Relaxed crystal structures

ScInSb2 (P63/mmc), relaxed in r2SCAN+rVV10:
{"group": "P6_3/mmc", "cell": {"a": 4.282, "c": 13.674}, "sites": [["Sc", "2b", 0, 0, 0.25], ["In", "2a", 0, 0, 0], ["Sb", "4f", "1/3", "2/3", 0.129]]}

ScInSb2 (P3m1), relaxed in r2SCAN+rVV10:
{"group": "P3m1", "cell": {"a": 4.367, "c": 7.335}, "sites": [["Sb", "1a", 0, 0, 0], ["Sc", "1b", "1/3", "2/3", 0.2531], ["Sb", "1c", "2/3", "1/3", 0.4396], ["In", "1c", "2/3", "1/3", 0.813]]}

ScInSb2 (C2221), relaxed in r2SCAN+rVV10:
{"group": "C222_1", "cell": {"a": 4.306, "b": 22.011, "c": 4.243}, "sites": [["Sc", "4b", 0, 0.1451, 0.25], ["Sb", "4b", 0, 0.391, 0.25], ["Sb", "4b", 0, 0.7501, 0.25], ["In", "4a", 0.2169, 0, 0]]}

ScInSb2 (P3m1), relaxed in r2SCAN+rVV10:
{"group": "P3m1", "cell": {"a": 4.393, "c": 141.861}, "sites": [["Sb", "1a", 0, 0, 0], ["Sc", "1c", "2/3", "1/3", 0.0131], ["Sb", "1b", "1/3", "2/3", 0.0233], ["Sc", "1a", 0, 0, 0.0349], ["Sb", "1c", "2/3", "1/3", 0.0458], ["Sc", "1b", "1/3", "2/3", 0.057], ["Sb", "1a", 0, 0, 0.0682], ["Sc", "1c", "2/3", "1/3", 0.0794], ["Sb", "1b", "1/3", "2/3", 0.0907], ["Sc", "1a", 0, 0, 0.1019], ["Sb", "1c", "2/3", "1/3", 0.1132], ["Sc", "1b", "1/3", "2/3", 0.1244], ["Sb", "1a", 0, 0, 0.1357], ["Sc", "1c", "2/3", "1/3", 0.1469], ["Sb", "1b", "1/3", "2/3", 0.1582], ["Sc", "1a", 0, 0, 0.1694], ["Sb", "1c", "2/3", "1/3", 0.1807], ["Sc", "1b", "1/3", "2/3", 0.1919], ["Sb", "1a", 0, 0, 0.2032], ["Sc", "1c", "2/3", "1/3", 0.2144], ["Sb", "1b", "1/3", "2/3", 0.2257], ["Sc", "1a", 0, 0, 0.237], ["Sb", "1c", "2/3", "1/3", 0.2482], ["Sc", "1b", "1/3", "2/3", 0.2595], ["Sb", "1a", 0, 0, 0.2707], ["Sc", "1c", "2/3", "1/3", 0.282], ["Sb", "1b", "1/3", "2/3", 0.2933], ["Sc", "1a", 0, 0, 0.3045], ["Sb", "1c", "2/3", "1/3", 0.3158], ["Sc", "1b", "1/3", "2/3", 0.327], ["Sb", "1a", 0, 0, 0.3383], ["Sc", "1c", "2/3", "1/3", 0.3496], ["Sb", "1b", "1/3", "2/3", 0.3608], ["Sc", "1a", 0, 0, 0.3721], ["Sb", "1c", "2/3", "1/3", 0.3833], ["Sc", "1b", "1/3", "2/3", 0.3947], ["Sb", "1a", 0, 0, 0.4058], ["Sc", "1c", "2/3", "1/3", 0.4172], ["Sb", "1b", "1/3", "2/3", 0.4282], ["Sc", "1a", 0, 0, 0.4401], ["Sb", "1c", "2/3", "1/3", 0.4502], ["In", "1c", "2/3", "1/3", 0.4696], ["Sb", "1b", "1/3", "2/3", 0.4777], ["In", "1b", "1/3", "2/3", 0.4973], ["Sb", "1a", 0, 0, 0.5051], ["In", "1a", 0, 0, 0.5248], ["Sb", "1c", "2/3", "1/3", 0.5325], ["In", "1c", "2/3", "1/3", 0.5522], ["Sb", "1b", "1/3", "2/3", 0.5599], ["In", "1b", "1/3", "2/3", 0.5796], ["Sb", "1a", 0, 0, 0.5872], ["In", "1a", 0, 0, 0.607], ["Sb", "1c", "2/3", "1/3", 0.6146], ["In", "1c", "2/3", "1/3", 0.6343], ["Sb", "1b", "1/3", "2/3", 0.642], ["In", "1b", "1/3", "2/3", 0.6617], ["Sb", "1a", 0, 0, 0.6693], ["In", "1a", 0, 0, 0.6891], ["Sb", "1c", "2/3", "1/3", 0.6967], ["In", "1c", "2/3", "1/3", 0.7164], ["Sb", "1b", "1/3", "2/3", 0.724], ["In", "1b", "1/3", "2/3", 0.7438], ["Sb", "1a", 0, 0, 0.7514], ["In", "1a", 0, 0, 0.7711], ["Sb", "1c", "2/3", "1/3", 0.7788], ["In", "1c", "2/3", "1/3", 0.7985], ["Sb", "1b", "1/3", "2/3", 0.8061], ["In", "1b", "1/3", "2/3", 0.8259], ["Sb", "1a", 0, 0, 0.8335], ["In", "1a", 0, 0, 0.8532], ["Sb", "1c", "2/3", "1/3", 0.8608], ["In", "1c", "2/3", "1/3", 0.8806], ["Sb", "1b", "1/3", "2/3", 0.8882], ["In", "1b", "1/3", "2/3", 0.9079], ["Sb", "1a", 0, 0, 0.9156], ["In", "1a", 0, 0, 0.9353], ["Sb", "1c", "2/3", "1/3", 0.9429], ["In", "1c", "2/3", "1/3", 0.9627], ["Sb", "1b", "1/3", "2/3", 0.9704], ["In", "1b", "1/3", "2/3", 0.9904]]}

ScInSb2 (Pm), relaxed in r2SCAN+rVV10:
{"group": "Pm", "cell": {"a": 8.089, "b": 4.357, "c": 67.251, "beta": 91.79}, "sites": [["Sc", "1a", 0, 0, 0], ["Sc", "1a", 0.4895, 0, 0.001], ["Sb", "1b", 0.2468, 0.5, -0.0002], ["Sb", "1b", 0.7424, 0.5, -0.0008], ["Sb", "1a", 0.0219, 0, 0.0432], ["Sb", "1a", 0.5255, 0, 0.0438], ["Sc", "1b", 0.2736, 0.5, 0.0434], ["Sc", "1b", 0.7755, 0.5, 0.0439], ["Sc", "1a", 0.0373, 0, 0.0868], ["Sc", "1a", 0.5368, 0, 0.0872], ["Sb", "1b", 0.2869, 0.5, 0.0868], ["Sb", "1b", 0.7872, 0.5, 0.087], ["Sb", "1a", 0.0487, 0, 0.1302], ["Sb", "1a", 0.5489, 0, 0.1304], ["Sc", "1b", 0.2988, 0.5, 0.1303], ["Sc", "1b", 0.7991, 0.5, 0.1304], ["Sc", "1a", 0.06, 0, 0.1737], ["Sc", "1a", 0.5602, 0, 0.1738], ["Sb", "1b", 0.31, 0.5, 0.1736], ["Sb", "1b", 0.8101, 0.5, 0.1738], ["Sb", "1a", 0.0711, 0, 0.2171], ["Sb", "1a", 0.5713, 0, 0.2171], ["Sc", "1b", 0.3211, 0.5, 0.2169], ["Sc", "1b", 0.8213, 0.5, 0.2172], ["Sc", "1a", 0.0819, 0, 0.2605], ["Sc", "1a", 0.5826, 0, 0.2605], ["Sb", "1b", 0.3324, 0.5, 0.2602], ["Sb", "1b", 0.8324, 0.5, 0.2607], ["Sb", "1a", 0.0936, 0, 0.304], ["Sb", "1a", 0.5939, 0, 0.304], ["Sc", "1b", 0.3439, 0.5, 0.3032], ["Sc", "1b", 0.8437, 0.5, 0.304], ["Sc", "1a", 0.1025, 0, 0.3472], ["Sc", "1a", 0.606, 0, 0.3472], ["Sb", "1b", 0.3544, 0.5, 0.3464], ["Sb", "1b", 0.8559, 0.5, 0.3479], ["Sb", "1a", 0.1252, 0, 0.3921], ["Sb", "1a", 0.6229, 0, 0.3913], ["Sc", "1b", 0.3769, 0.5, 0.3881], ["Sc", "1b", 0.8676, 0.5, 0.391], ["In", "1a", 0.0801, 0, 0.4344], ["In", "1b", 0.5493, 0.5, 0.4287], ["Sb", "1a", 0.4058, 0, 0.4492], ["Sb", "1b", 0.8825, 0.5, 0.4447], ["In", "1a", 0.4016, 0, 0.4905], ["In", "1b", 0.8976, 0.5, 0.4873], ["Sb", "1a", 0.7334, 0, 0.5035], ["Sb", "1b", 0.2229, 0.5, 0.5039], ["In", "1a", 0.7423, 0, 0.5455], ["In", "1b", 0.2342, 0.5, 0.5457], ["Sb", "1a", 0.0674, 0, 0.5612], ["Sb", "1b", 0.566, 0.5, 0.5598], ["In", "1a", 0.0765, 0, 0.603], ["In", "1b", 0.576, 0.5, 0.6018], ["Sb", "1a", 0.4065, 0, 0.6171], ["Sb", "1b", 0.9027, 0.5, 0.6174], ["In", "1a", 0.4153, 0, 0.659], ["In", "1b", 0.9128, 0.5, 0.6592], ["Sb", "1a", 0.7422, 0, 0.6742], ["Sb", "1b", 0.2426, 0.5, 0.6737], ["In", "1a", 0.7514, 0, 0.7161], ["In", "1b", 0.2523, 0.5, 0.7155], ["Sb", "1a", 0.0812, 0, 0.7305], ["Sb", "1b", 0.5792, 0.5, 0.7309], ["In", "1a", 0.0912, 0, 0.7723], ["In", "1b", 0.588, 0.5, 0.7729], ["Sb", "1a", 0.4172, 0, 0.7879], ["Sb", "1b", 0.9186, 0.5, 0.7869], ["In", "1a", 0.4258, 0, 0.83], ["In", "1b", 0.9293, 0.5, 0.8287], ["Sb", "1a", 0.758, 0, 0.8435], ["Sb", "1b", 0.2534, 0.5, 0.8449], ["In", "1a", 0.766, 0, 0.8852], ["In", "1b", 0.2587, 0.5, 0.887], ["Sb", "1a", 0.0873, 0, 0.9025], ["Sb", "1b", 0.5934, 0.5, 0.8994], ["In", "1a", 0.1236, 0, 0.9449], ["In", "1b", 0.6105, 0.5, 0.9409], ["Sb", "1a", 0.4544, 0, 0.9581], ["Sb", "1b", 0.9324, 0.5, 0.9603]]}

ScInSb2 (Pc), relaxed in r2SCAN+rVV10:
{"group": "Pc", "cell": {"a": 67.46, "b": 4.349, "c": 8.096, "beta": 92.15}, "sites": [["Sc", "2a", 0, -0.0156, 0], ["Sb", "2a", -0.0004, 0.5015, 0.2503], ["Sb", "2a", 0.0434, -0.0005, 0.0141], ["Sc", "2a", 0.0432, 0.5003, 0.264], ["Sc", "2a", 0.0867, -0.0008, 0.0275], ["Sb", "2a", 0.0866, 0.5, 0.2776], ["Sb", "2a", 0.13, -0.0001, 0.0411], ["Sc", "2a", 0.13, 0.5, 0.2911], ["Sc", "2a", 0.1733, 0, 0.0546], ["Sb", "2a", 0.1732, 0.5, 0.3046], ["Sb", "2a", 0.2165, 0, 0.0682], ["Sc", "2a", 0.2166, 0.5, 0.3182], ["Sc", "2a", 0.2599, -0.0001, 0.0816], ["Sb", "2a", 0.2598, 0.5, 0.3317], ["Sb", "2a", 0.3032, 0.0002, 0.0954], ["Sc", "2a", 0.3028, 0.5004, 0.3453], ["Sc", "2a", 0.346, 0.0023, 0.1089], ["Sb", "2a", 0.3462, 0.5005, 0.3598], ["Sb", "2a", 0.3907, -0.0053, 0.1332], ["Sc", "2a", 0.388, 0.4991, 0.3814], ["In", "2a", 0.4304, 0.2288, 0.0898], ["Sb", "2a", 0.4458, 0.2696, 0.4171], ["In", "2a", 0.4879, 0.2657, 0.4295], ["Sb", "2a", 0.5026, 0.2364, 0.7581], ["In", "2a", 0.5445, 0.2469, 0.7708], ["Sb", "2a", 0.5592, 0.2528, 0.0996], ["In", "2a", 0.6011, 0.2512, 0.1118], ["Sb", "2a", 0.6158, 0.249, 0.4406], ["In", "2a", 0.6577, 0.2494, 0.4524], ["Sb", "2a", 0.6725, 0.2506, 0.7812], ["In", "2a", 0.7143, 0.2507, 0.7929], ["Sb", "2a", 0.7291, 0.2492, 0.1217], ["In", "2a", 0.7709, 0.2484, 0.1335], ["Sb", "2a", 0.7857, 0.2518, 0.4621], ["In", "2a", 0.8276, 0.2543, 0.4741], ["Sb", "2a", 0.8424, 0.2453, 0.8025], ["In", "2a", 0.8843, 0.2399, 0.8143], ["Sb", "2a", 0.8992, 0.2613, 0.1425], ["In", "2a", 0.9412, 0.2865, 0.1605], ["Sb", "2a", 0.9574, 0.2104, 0.4868]]}

ScInSb2 (Pm), relaxed in r2SCAN+rVV10:
{"group": "Pm", "cell": {"a": 6.97, "b": 4.324, "c": 78.614, "beta": 90.98}, "sites": [["Sb", "1a", 0.333, 0, 0], ["Sb", "1b", 0.8994, 0.5, -0.0006], ["Sc", "1a", 0.7044, 0, 0.0209], ["Sc", "1b", 0.2139, 0.5, 0.0227], ["Sb", "1a", 0.0462, 0, 0.0431], ["Sb", "1b", 0.5588, 0.5, 0.0428], ["Sc", "1a", 0.3939, 0, 0.0641], ["Sc", "1b", 0.8965, 0.5, 0.0647], ["Sb", "1a", 0.7373, 0, 0.0858], ["Sb", "1b", 0.241, 0.5, 0.0857], ["Sc", "1a", 0.0822, 0, 0.1071], ["Sc", "1b", 0.5828, 0.5, 0.1072], ["Sb", "1a", 0.4259, 0, 0.1286], ["Sb", "1b", 0.9268, 0.5, 0.1286], ["Sc", "1a", 0.7698, 0, 0.1499], ["Sc", "1b", 0.2701, 0.5, 0.1499], ["Sb", "1a", 0.1136, 0, 0.1713], ["Sb", "1b", 0.6138, 0.5, 0.1713], ["Sc", "1a", 0.4575, 0, 0.1927], ["Sc", "1b", 0.9576, 0.5, 0.1927], ["Sb", "1a", 0.8012, 0, 0.2141], ["Sb", "1b", 0.3013, 0.5, 0.2141], ["Sc", "1a", 0.1451, 0, 0.2355], ["Sc", "1b", 0.6452, 0.5, 0.2355], ["Sb", "1a", 0.4889, 0, 0.2569], ["Sb", "1b", 0.9889, 0.5, 0.2569], ["Sc", "1a", 0.8326, 0, 0.2783], ["Sc", "1b", 0.3327, 0.5, 0.2783], ["Sb", "1a", 0.1768, 0, 0.2996], ["Sb", "1b", 0.6759, 0.5, 0.2997], ["Sc", "1a", 0.5195, 0, 0.3211], ["Sc", "1b", 1.0201, 0.5, 0.321], ["Sb", "1a", 0.8655, 0, 0.3423], ["Sb", "1b", 0.3615, 0.5, 0.3426], ["Sc", "1a", 0.2055, 0, 0.3642], ["Sc", "1b", 0.7081, 0.5, 0.3635], ["Sb", "1a", 0.5585, 0, 0.3847], ["Sb", "1b", 1.0428, 0.5, 0.3859], ["Sc", "1a", 0.8933, 0, 0.4085], ["Sc", "1b", 0.3964, 0.5, 0.405], ["Sb", "1a", 0.2718, 0, 0.4272], ["Sb", "1b", 0.7128, 0.5, 0.4295], ["In", "1b", 0.0939, 0.5, 0.4456], ["In", "1b", 0.6626, 0.5, 0.4667], ["Sb", "1a", 0.936, 0, 0.4699], ["In", "1a", 0.1656, 0, 0.4992], ["Sb", "1b", 0.4194, 0.5, 0.4962], ["In", "1b", 0.6705, 0.5, 0.525], ["Sb", "1a", 0.9271, 0, 0.5275], ["In", "1a", 0.1783, 0, 0.5561], ["Sb", "1b", 0.4356, 0.5, 0.5545], ["In", "1b", 0.6812, 0.5, 0.5836], ["Sb", "1a", 0.9396, 0, 0.5847], ["In", "1a", 0.1877, 0, 0.6135], ["Sb", "1b", 0.4459, 0.5, 0.6129], ["In", "1b", 0.6924, 0.5, 0.6419], ["Sb", "1a", 0.9507, 0, 0.6424], ["In", "1a", 0.1983, 0, 0.6713], ["Sb", "1b", 0.4564, 0.5, 0.671], ["In", "1b", 0.7035, 0.5, 0.6999], ["Sb", "1a", 0.9618, 0, 0.7003], ["In", "1a", 0.209, 0, 0.7292], ["Sb", "1b", 0.4671, 0.5, 0.7289], ["In", "1b", 0.7146, 0.5, 0.7578], ["Sb", "1a", 0.9729, 0, 0.7582], ["In", "1a", 0.2198, 0, 0.7873], ["Sb", "1b", 0.4779, 0.5, 0.7867], ["In", "1b", 0.7259, 0.5, 0.8156], ["Sb", "1a", -0.0158, 0, 0.8163], ["In", "1a", 0.2308, 0, 0.8455], ["Sb", "1b", 0.4886, 0.5, 0.8444], ["In", "1b", 0.7384, 0.5, 0.873], ["Sb", "1a", -0.0038, 0, 0.8747], ["In", "1a", 0.2428, 0, 0.9042], ["Sb", "1b", 0.4981, 0.5, 0.9016], ["In", "1b", 0.7469, 0.5, 0.9299], ["Sb", "1a", 0.0017, 0, 0.933], ["In", "1a", 0.2464, 0, 0.9633], ["Sb", "1b", 0.5226, 0.5, 0.9589], ["In", "1a", 0.6987, 0, 0.9811]]}

ScInSb2 (Pm), no spin, relaxed in r2SCAN+rVV10:
{"group": "Pm", "cell": {"a": 8.083, "b": 4.348, "c": 40.545, "beta": 96.29}, "sites": [["Sc", "1a", 0, 0, 0], ["Sc", "1a", 0.4898, 0, 0.0014], ["Sb", "1b", 0.2463, 0.5, -0.0009], ["Sb", "1b", 0.7415, 0.5, -0.0018], ["Sb", "1a", 0.0512, 0, 0.0718], ["Sb", "1a", 0.5553, 0, 0.0728], ["Sc", "1b", 0.3031, 0.5, 0.0718], ["Sc", "1b", 0.8057, 0.5, 0.0731], ["Sc", "1a", 0.0951, 0, 0.1446], ["Sc", "1a", 0.5955, 0, 0.1451], ["Sb", "1b", 0.3451, 0.5, 0.144], ["Sb", "1b", 0.8457, 0.5, 0.145], ["Sb", "1a", 0.1356, 0, 0.2172], ["Sb", "1a", 0.6362, 0, 0.2175], ["Sc", "1b", 0.3856, 0.5, 0.2158], ["Sc", "1b", 0.8862, 0.5, 0.2174], ["Sc", "1a", 0.1732, 0, 0.2892], ["Sc", "1a", 0.6768, 0, 0.2895], ["Sb", "1b", 0.4245, 0.5, 0.2878], ["Sb", "1b", 0.9272, 0.5, 0.2906], ["Sb", "1a", 0.2253, 0, 0.3641], ["Sb", "1a", 0.7223, 0, 0.3631], ["Sc", "1b", 0.4741, 0.5, 0.3574], ["Sc", "1b", 0.9671, 0.5, 0.3625], ["In", "1a", 0.2072, 0, 0.4346], ["In", "1b", 0.6717, 0.5, 0.4253], ["Sb", "1a", 0.5421, 0, 0.4596], ["Sb", "1b", 0.0158, 0.5, 0.4517], ["In", "1a", 0.5644, 0, 0.5286], ["In", "1b", 0.0592, 0.5, 0.5228], ["Sb", "1a", 0.9053, 0, 0.5498], ["Sb", "1b", 0.3942, 0.5, 0.551], ["In", "1a", 0.9426, 0, 0.6198], ["In", "1b", 0.4324, 0.5, 0.6209], ["Sb", "1a", 0.276, 0, 0.647], ["Sb", "1b", 0.7746, 0.5, 0.6433], ["In", "1a", 0.312, 0, 0.717], ["In", "1b", 0.8134, 0.5, 0.7131], ["Sb", "1a", 0.6538, 0, 0.7385], ["Sb", "1b", 0.1468, 0.5, 0.7412], ["In", "1a", 0.689, 0, 0.8081], ["In", "1b", 0.181, 0.5, 0.8115], ["Sb", "1a", 0.0205, 0, 0.8376], ["Sb", "1b", 0.5244, 0.5, 0.8317], ["In", "1a", 0.0852, 0, 0.9082], ["In", "1b", 0.5685, 0.5, 0.9009], ["Sb", "1a", 0.4248, 0, 0.9298], ["Sb", "1b", 0.9026, 0.5, 0.9335]]}

ScInSb2 (P1), relaxed in r2SCAN+rVV10:
{"group": "P1", "cell": {"a": 8.09, "b": 4.348, "c": 67.482, "alpha": 90.92, "beta": 92.26, "gamma": 90}, "sites": [["Sc", "1a", 0, -0.015, 0], ["Sc", "1a", 0.5, 0.016, 0], ["Sb", "1a", 0.2503, 0.5019, -0.0004], ["Sb", "1a", 0.7503, 0.4988, -0.0004], ["Sb", "1a", 0.0151, 0.0109, 0.0434], ["Sb", "1a", 0.5151, 0.012, 0.0434], ["Sc", "1a", 0.265, 0.5117, 0.0432], ["Sc", "1a", 0.765, 0.5111, 0.0432], ["Sc", "1a", 0.0293, 0.0216, 0.0867], ["Sc", "1a", 0.5293, 0.023, 0.0866], ["Sb", "1a", 0.2793, 0.5223, 0.0866], ["Sb", "1a", 0.7793, 0.5223, 0.0867], ["Sb", "1a", 0.0435, 0.033, 0.13], ["Sb", "1a", 0.5436, 0.0333, 0.13], ["Sc", "1a", 0.2935, 0.5331, 0.1299], ["Sc", "1a", 0.7936, 0.5331, 0.13], ["Sc", "1a", 0.0578, 0.044, 0.1733], ["Sc", "1a", 0.558, 0.044, 0.1733], ["Sb", "1a", 0.3079, 0.544, 0.1732], ["Sb", "1a", 0.8079, 0.544, 0.1733], ["Sb", "1a", 0.072, 0.0548, 0.2166], ["Sb", "1a", 0.5722, 0.0548, 0.2166], ["Sc", "1a", 0.3221, 0.5547, 0.2164], ["Sc", "1a", 0.8222, 0.5548, 0.2166], ["Sc", "1a", 0.086, 0.0656, 0.2599], ["Sc", "1a", 0.5867, 0.0656, 0.2598], ["Sb", "1a", 0.3365, 0.5655, 0.2596], ["Sb", "1a", 0.8365, 0.5656, 0.26], ["Sb", "1a", 0.1006, 0.0764, 0.3033], ["Sb", "1a", 0.6009, 0.0764, 0.3033], ["Sc", "1a", 0.3508, 0.5762, 0.3024], ["Sc", "1a", 0.8507, 0.5764, 0.3032], ["Sc", "1a", 0.1126, 0.0871, 0.3463], ["Sc", "1a", 0.6159, 0.0871, 0.3463], ["Sb", "1a", 0.3644, 0.5869, 0.3455], ["Sb", "1a", 0.8659, 0.5873, 0.3471], ["Sb", "1a", 0.1383, 0.0981, 0.3911], ["Sb", "1a", 0.6358, 0.0981, 0.3904], ["Sc", "1a", 0.3896, 0.5972, 0.3871], ["Sc", "1a", 0.8808, 0.5979, 0.39], ["In", "1a", 0.0969, 0.1092, 0.4333], ["In", "1a", 0.5659, 0.6084, 0.4276], ["Sb", "1a", 0.4235, 0.1135, 0.4481], ["Sb", "1a", 0.8998, 0.6118, 0.4436], ["In", "1a", 0.4223, 0.1223, 0.4893], ["In", "1a", 0.9179, 0.6218, 0.4861], ["Sb", "1a", 0.7546, 0.1258, 0.5023], ["Sb", "1a", 0.2441, 0.6257, 0.5026], ["In", "1a", 0.7661, 0.1362, 0.5442], ["In", "1a", 0.2582, 0.6365, 0.5444], ["Sb", "1a", 0.0921, 0.1403, 0.5598], ["Sb", "1a", 0.5905, 0.6397, 0.5585], ["In", "1a", 0.1041, 0.1506, 0.6015], ["In", "1a", 0.6032, 0.6501, 0.6004], ["Sb", "1a", 0.4345, 0.1539, 0.6156], ["Sb", "1a", 0.9309, 0.6542, 0.6158], ["In", "1a", 0.4461, 0.1642, 0.6575], ["In", "1a", 0.9442, 0.6647, 0.6576], ["Sb", "1a", 0.7742, 0.1684, 0.6725], ["Sb", "1a", 0.2741, 0.6678, 0.6722], ["In", "1a", 0.7866, 0.1792, 0.7143], ["In", "1a", 0.2866, 0.678, 0.714], ["Sb", "1a", 0.116, 0.1816, 0.729], ["Sb", "1a", 0.6151, 0.6829, 0.729], ["In", "1a", 0.1284, 0.1913, 0.7708], ["In", "1a", 0.6279, 0.6943, 0.7709], ["Sb", "1a", 0.457, 0.1982, 0.7857], ["Sb", "1a", 0.9571, 0.6948, 0.7856], ["In", "1a", 0.4698, 0.2112, 0.8276], ["In", "1a", 0.9699, 0.7029, 0.8275], ["Sb", "1a", 0.7987, 0.2062, 0.8424], ["Sb", "1a", 0.2985, 0.7153, 0.8424], ["In", "1a", 0.8113, 0.2114, 0.8843], ["In", "1a", 0.3111, 0.7311, 0.8843], ["Sb", "1a", 0.1396, 0.2361, 0.8992], ["Sb", "1a", 0.6397, 0.7139, 0.8992], ["In", "1a", 0.1585, 0.2711, 0.9412], ["In", "1a", 0.6584, 0.7003, 0.9412], ["Sb", "1a", 0.4853, 0.2013, 0.9574], ["Sb", "1a", 0.9851, 0.7781, 0.9574]]}

ScInSb2 (P2/m), relaxed in r2SCAN+rVV10:
{"group": "P2/m", "cell": {"a": 7.508, "b": 4.345, "c": 7.149, "beta": 94.58}, "sites": [["Sc", "1d", 0.5, 0, 0], ["Sc", "1b", 0, 0.5, 0], ["Sb", "2m", 0.8432, 0, 0.2204], ["Sb", "2n", 0.3748, 0.5, 0.2358], ["In", "2m", 0.2036, 0, 0.3945]]}

InSb (P42/mnm), no spin, relaxed in r2SCAN+rVV10:
{"group": "P4_2/mnm", "cell": {"a": 7.958, "c": 4.626}, "sites": [["In", "4g", 0.3238, 0.6762, 0], ["Sb", "4f", 0.3178, 0.3178, 0]]}

ScInSb2 (Pc), relaxed in r2SCAN+rVV10:
{"group": "Pc", "cell": {"a": 40.058, "b": 4.308, "c": 8.146, "beta": 96.33}, "sites": [["Sc", "2a", 0, 0.0003, 0], ["Sc", "2a", 0.0734, 0.4853, 0.7892], ["Sc", "2a", 0.7058, -0.0045, 0.3386], ["Sc", "2a", 0.7803, 0.5001, 0.1308], ["Sc", "2a", 0.853, -0.0002, 0.4202], ["Sc", "2a", 0.9266, 0.4993, 0.7102], ["In", "2a", 0.1731, 0.2126, 0.5231], ["In", "2a", 0.2698, 0.2652, 0.8988], ["In", "2a", 0.3659, 0.2371, 0.2737], ["In", "2a", 0.4622, 0.2767, 0.9953], ["In", "2a", 0.5576, -0.1684, 0.2394], ["In", "2a", 0.6325, 0.4975, 0.0607], ["Sb", "2a", 0.0738, 0.0014, 0.0397], ["Sb", "2a", 0.1456, 0.2908, 0.8274], ["Sb", "2a", 0.2445, 0.2339, 0.5637], ["Sb", "2a", 0.3407, 0.2624, 0.9382], ["Sb", "2a", 0.4371, 0.2257, 0.3033], ["Sb", "2a", 0.533, 0.3213, 0.0405], ["Sb", "2a", 0.6269, -0.0007, 0.8085], ["Sb", "2a", 0.7065, 0.4999, 0.5889], ["Sb", "2a", 0.7794, 0.0001, 0.3803], ["Sb", "2a", 0.8532, 0.5001, 0.1703], ["Sb", "2a", 0.9264, 0, 0.46], ["Sb", "2a", 0.9997, 0.4995, 0.7499]]}

ScInSb2 (Pc), no spin, relaxed in r2SCAN+rVV10:
{"group": "Pc", "cell": {"a": 66.76, "b": 4.331, "c": 8.125, "beta": 91.76}, "sites": [["Sc", "2a", 0, 0.0003, 0], ["Sb", "2a", 0.9999, 0.4996, 0.75], ["Sc", "2a", 0.0437, 0.4848, 0.7606], ["Sb", "2a", 0.0441, 0.0013, 0.011], ["Sb", "2a", 0.0868, 0.2896, 0.7703], ["In", "2a", 0.1032, 0.2138, 0.4541], ["Sb", "2a", 0.1457, 0.2365, 0.4656], ["In", "2a", 0.1608, 0.2623, 0.7919], ["Sb", "2a", 0.2031, 0.2547, 0.8024], ["In", "2a", 0.2181, 0.2458, 0.129], ["Sb", "2a", 0.2604, 0.2479, 0.1387], ["In", "2a", 0.2754, 0.252, 0.4655], ["Sb", "2a", 0.3177, 0.2517, 0.475], ["In", "2a", 0.3326, 0.2482, 0.802], ["Sb", "2a", 0.3749, 0.247, 0.8114], ["In", "2a", 0.3898, 0.2532, 0.1384], ["Sb", "2a", 0.432, 0.2592, 0.1489], ["In", "2a", 0.4471, 0.2397, 0.4759], ["Sb", "2a", 0.4894, 0.2265, 0.478], ["In", "2a", 0.5044, 0.2762, 0.1591], ["Sb", "2a", 0.5466, 0.3205, 0.1765], ["In", "2a", 0.5613, 0.8308, 0.3648], ["Sb", "2a", 0.6025, -0.0009, 0.9074], ["In", "2a", 0.606, 0.4973, 0.1575], ["Sc", "2a", 0.6498, 0.9955, 0.4058], ["Sb", "2a", 0.65, 0.4999, 0.6558], ["Sb", "2a", 0.6935, 0.0001, 0.4198], ["Sc", "2a", 0.6941, 0.5001, 0.1699], ["Sc", "2a", 0.7375, -0.0002, 0.4312], ["Sb", "2a", 0.7376, 0.5, 0.1813], ["Sb", "2a", 0.7812, 0, 0.4427], ["Sc", "2a", 0.7813, 0.5, 0.1927], ["Sc", "2a", 0.8249, 0, 0.4543], ["Sb", "2a", 0.825, 0.5, 0.2043], ["Sb", "2a", 0.8687, 0, 0.466], ["Sc", "2a", 0.8687, 0.5, 0.216], ["Sc", "2a", 0.9124, 0, 0.4775], ["Sb", "2a", 0.9124, 0.5001, 0.2275], ["Sb", "2a", 0.9562, 0, 0.4888], ["Sc", "2a", 0.9561, 0.5008, 0.2388]]}
